Relaxed crystal structures

HoFe6Al6 (Immm), relaxed in r2SCAN:
{"group": "Immm", "cell": {"a": 4.957, "b": 8.571, "c": 8.602}, "sites": [["Ho", "2a", 0, 0, 0], ["Fe", "4h", 0, 0.2604, 0.5], ["Fe", "8k", 0.25, 0.25, 0.25], ["Al", "4g", 0, 0.3375, 0], ["Al", "4i", 0, 0, 0.3468], ["Al", "4j", 0.5, 0, 0.1947]]}

Fe4CoAl5 (P4/mmm), relaxed in r2SCAN:
{"group": "P4/mmm", "cell": {"a": 2.664, "c": 17.596}, "sites": [["Fe", "2g", 0, 0, 0.1896], ["Fe", "2g", 0, 0, 0.3965], ["Co", "1a", 0, 0, 0], ["Al", "1d", 0.5, 0.5, 0.5], ["Al", "2h", 0.5, 0.5, 0.086], ["Al", "2h", 0.5, 0.5, 0.2932]]}

Mn4FeAl5 (P4/mmm), relaxed in r2SCAN:
{"group": "P4/mmm", "cell": {"a": 2.762, "c": 17.929}, "sites": [["Mn", "2g", 0, 0, 0.1972], ["Mn", "2g", 0, 0, 0.3993], ["Fe", "1a", 0, 0, 0], ["Al", "1d", 0.5, 0.5, 0.5], ["Al", "2h", 0.5, 0.5, 0.097], ["Al", "2h", 0.5, 0.5, 0.2984]]}

HfMnAl (Amm2), relaxed in r2SCAN:
{"group": "Amm2", "cell": {"a": 8.463, "b": 5.196, "c": 9.027}, "sites": [["Hf", "4c", 0.181, 0, 0], ["Hf", "4c", 0.3106, 0, 0.3362], ["Mn", "2a", 0, 0, 0.4983], ["Mn", "2b", 0.5, 0, 0.8383], ["Mn", "4d", 0, 0.2368, 0.2545], ["Al", "4c", 0.2434, 0, 0.6731], ["Al", "4e", 0.5, 0.2435, 0.0828]]}

HfMnAl (Imma), relaxed in r2SCAN:
{"group": "Imma", "cell": {"a": 5.259, "b": 5.161, "c": 7.363}, "sites": [["Hf", "4e", 0, 0.25, 0.1294], ["Mn", "4b", 0, 0, 0.5], ["Al", "4d", 0.25, 0.25, 0.75]]}

TbFeAl4 (Pmma), relaxed in r2SCAN:
{"group": "Pmma", "cell": {"a": 7.613, "b": 4.009, "c": 6.736}, "sites": [["Tb", "2e", 0.25, 0, 0.3789], ["Fe", "2e", 0.25, 0, 0.8072], ["Al", "2a", 0, 0, 0], ["Al", "2f", 0.25, 0.5, 0.04], ["Al", "4j", 0.0693, 0.5, 0.6946]]}

TbFeAl4 (P21/m), relaxed in r2SCAN:
{"group": "P2_1/m", "cell": {"a": 4.106, "b": 6.476, "c": 8.064, "beta": 103.44}, "sites": [["Tb", "2e", 0.3937, 0.25, 0.7627], ["Fe", "2e", 0.6904, 0.25, 0.4521], ["Al", "2a", 0, 0, 0], ["Al", "2e", 0.5717, 0.25, 0.1543], ["Al", "4f", 0.1632, 0.053, 0.3709]]}
